Relaxed structures: P-3m1 Cs2PtC2(10-10) on F-43m BeTe(110)

3 cells of Cs2PtC2(10-10) on 4 of BeTe(110), with [1-210] along [001]; the film is strained by +2.4% and +0.1% in the plane and −1.0% along its normal. The learned potential PET-MAD placed the film on the substrate, for up to three pairs of terminations. DFT then relaxed up to 6 Å on each side of the interface, with the rest of the substrate held and the rest of the film rigid, and the same atoms of each slab alone.

The interface (40 Be, 30 C, 30 Cs, 15 Pt and 40 Te atoms), relaxed in r2SCAN+rVV10:
155
Lattice="0 5.6448 0 -15.966 0 0 0 0 57.6" pbc="T T F"
Te -15.961 1.301 7.106
Te -11.969 1.301 7.106
Te -7.978 1.301 7.106
Te -3.986 1.301 7.106
Be -13.965 2.413 7.747
Be -9.974 2.413 7.747
Be -5.982 2.413 7.747
Be -1.99 2.413 7.747
Be -15.964 0.013 9.187
Be -11.972 0.013 9.187
Be -7.981 0.013 9.187
Be -3.989 0.013 9.187
Te -13.968 4.237 9.27
Te -9.976 4.237 9.27
Te -5.985 4.237 9.27
Te -1.993 4.237 9.27
Te -15.964 1.399 11.234
Te -11.973 1.399 11.234
Te -7.981 1.399 11.234
Te -3.989 1.399 11.234
Be -13.968 2.812 11.26
Be -9.977 2.812 11.26
Be -5.985 2.812 11.26
Be -1.994 2.812 11.26
Be -11.975 0 13.23
Be -7.983 0 13.23
Be -3.991 0 13.23
Be 0 0 13.23
Te -13.97 4.234 13.23
Te -9.979 4.234 13.23
Te -5.987 4.234 13.23
Te -1.996 4.234 13.23
Te -11.975 1.411 15.226
Te -7.983 1.411 15.226
Te -3.991 1.411 15.226
Te 0 1.411 15.226
Be -13.97 2.822 15.226
Be -9.979 2.822 15.226
Be -5.987 2.822 15.226
Be -1.996 2.822 15.226
Be -11.975 0 17.222
Be -7.983 0 17.222
Be -3.991 0 17.222
Be 0 0 17.222
Te -13.97 4.234 17.222
Te -9.979 4.234 17.222
Te -5.987 4.234 17.222
Te -1.996 4.234 17.222
Te -11.975 1.411 19.218
Te -7.983 1.411 19.218
Te -3.991 1.411 19.218
Te 0 1.411 19.218
Be -13.97 2.822 19.218
Be -9.979 2.822 19.218
Be -5.987 2.822 19.218
Be -1.996 2.822 19.218
Te -13.968 4.226 21.222
Te -9.98 4.221 21.231
Te -5.993 4.226 21.224
Te -1.998 4.231 21.214
Be -11.973 5.638 21.199
Be -7.988 5.638 21.199
Be -3.998 5.638 21.195
Be 0.001 5.638 21.195
Te -11.972 1.416 23.207
Te -7.99 1.413 23.209
Te -4.001 1.433 23.189
Te 0.001 1.435 23.187
Be -2.001 2.853 23.243
Be -13.966 2.854 23.263
Be -9.979 2.853 23.284
Be -5.998 2.855 23.268
Be -15.963 5.244 24.674
Be -11.97 5.184 24.661
Be -7.994 5.176 24.659
Be -4.006 5.237 24.672
Te -1.999 4.167 25.32
Te -13.985 4.149 25.357
Te -9.985 4.123 25.405
Te -5.981 4.144 25.371
Cs -12.605 1.559 27.985
Cs -7.494 1.563 27.975
Cs -2.082 1.499 28.088
C -3.781 4.349 29.608
C -2.504 4.338 29.634
Pt -0.477 4.344 29.622
C -14.424 4.358 29.597
C -13.147 4.367 29.61
Pt -11.122 4.375 29.608
C -9.102 4.376 29.597
C -7.825 4.375 29.608
Pt -5.803 4.365 29.603
Cs -15.064 1.533 31.224
Cs -4.481 1.537 31.236
Cs -9.762 1.55 31.247
Cs -12.66 4.367 32.841
Cs -7.331 4.369 32.839
Cs -2.012 4.365 32.845
C -13.252 1.546 34.447
Pt -11.224 1.543 34.449
C -7.93 1.546 34.447
Pt -5.902 1.543 34.449
C -2.608 1.546 34.447
Pt -0.58 1.543 34.449
C -14.517 1.543 34.451
C -9.195 1.543 34.451
C -3.873 1.543 34.451
Cs -15.085 4.366 36.057
Cs -9.763 4.366 36.057
Cs -4.441 4.366 36.057
Cs -12.672 1.547 37.676
Cs -7.35 1.547 37.676
Cs -2.028 1.547 37.676
C -14.517 4.366 39.285
C -13.252 4.368 39.281
Pt -11.224 4.366 39.283
C -9.195 4.366 39.285
C -7.93 4.368 39.281
Pt -5.902 4.366 39.283
C -3.873 4.366 39.285
C -2.608 4.368 39.281
Pt -0.58 4.366 39.283
Cs -15.085 1.544 40.891
Cs -9.763 1.544 40.891
Cs -4.441 1.544 40.891
Cs -12.672 4.369 42.51
Cs -7.35 4.369 42.51
Cs -2.028 4.369 42.51
C -14.517 1.543 44.119
C -13.252 1.546 44.115
Pt -11.224 1.543 44.117
C -9.195 1.543 44.119
C -7.93 1.546 44.115
Pt -5.902 1.543 44.117
C -3.873 1.543 44.119
C -2.608 1.546 44.115
Pt -0.58 1.543 44.117
Cs -15.085 4.366 45.724
Cs -9.763 4.366 45.724
Cs -4.441 4.366 45.724
Cs -12.648 1.535 47.281
Cs -7.326 1.535 47.281
Cs -2.004 1.535 47.281
C -14.761 4.355 48.908
C -13.487 4.354 48.925
Pt -11.465 4.351 48.925
C -9.439 4.355 48.908
C -8.165 4.354 48.925
Pt -6.143 4.351 48.925
C -4.117 4.355 48.908
C -2.843 4.354 48.925
Pt -0.821 4.351 48.925
Cs -14.975 1.537 50.464
Cs -9.653 1.537 50.464
Cs -4.331 1.537 50.464

The strained slab of P-3m1 Cs2PtC2(10-10) alone (30 C, 30 Cs and 15 Pt atoms), relaxed in r2SCAN+rVV10:
75
Lattice="0 5.6448 0 -15.966 0 0 0 0 35.84" pbc="T T F"
Cs -12.683 1.575 6.759
Cs -7.363 1.577 6.76
Cs -2.04 1.577 6.758
C -14.233 4.396 8.239
Pt -10.935 4.396 8.248
C -8.912 4.396 8.24
Pt -5.613 4.398 8.248
C -3.59 4.397 8.239
Pt -0.291 4.398 8.247
C -12.958 4.396 8.255
C -7.636 4.397 8.255
C -2.314 4.398 8.254
Cs -15.061 1.572 9.912
Cs -9.74 1.571 9.913
Cs -4.416 1.572 9.912
Cs -12.624 4.389 11.478
Cs -7.3 4.389 11.478
Cs -1.976 4.39 11.477
C -14.505 1.563 13.092
C -13.241 1.566 13.089
Pt -11.212 1.563 13.091
C -9.183 1.563 13.092
C -7.918 1.566 13.089
Pt -5.89 1.563 13.091
C -3.861 1.563 13.092
C -2.596 1.566 13.089
Pt -0.568 1.563 13.091
Cs -15.073 4.386 14.698
Cs -9.751 4.386 14.698
Cs -4.429 4.386 14.698
Cs -12.66 1.566 16.317
Cs -7.338 1.566 16.317
Cs -2.016 1.566 16.317
C -14.505 4.385 17.926
C -13.241 4.388 17.922
Pt -11.212 4.385 17.924
C -9.183 4.385 17.926
C -7.918 4.388 17.922
Pt -5.89 4.385 17.924
C -3.861 4.385 17.926
C -2.596 4.388 17.922
Pt -0.568 4.385 17.924
Cs -15.073 1.563 19.532
Cs -9.751 1.563 19.532
Cs -4.429 1.563 19.532
Cs -12.66 4.389 21.151
Cs -7.338 4.389 21.151
Cs -2.016 4.389 21.151
C -14.505 1.563 22.76
C -13.241 1.566 22.756
Pt -11.212 1.563 22.758
C -9.183 1.563 22.76
C -7.918 1.566 22.756
Pt -5.89 1.563 22.758
C -3.861 1.563 22.76
C -2.596 1.566 22.756
Pt -0.568 1.563 22.758
Cs -15.073 4.386 24.366
Cs -9.751 4.386 24.366
Cs -4.429 4.386 24.366
Cs -12.636 1.555 25.922
Cs -7.314 1.555 25.922
Cs -1.992 1.555 25.922
C -14.749 4.375 27.55
C -9.427 4.375 27.55
C -4.105 4.375 27.55
C -13.475 4.374 27.567
Pt -11.453 4.37 27.567
C -8.153 4.374 27.567
Pt -6.131 4.37 27.567
C -2.831 4.374 27.567
Pt -0.809 4.37 27.567
Cs -14.963 1.557 29.105
Cs -9.641 1.557 29.105
Cs -4.319 1.557 29.105
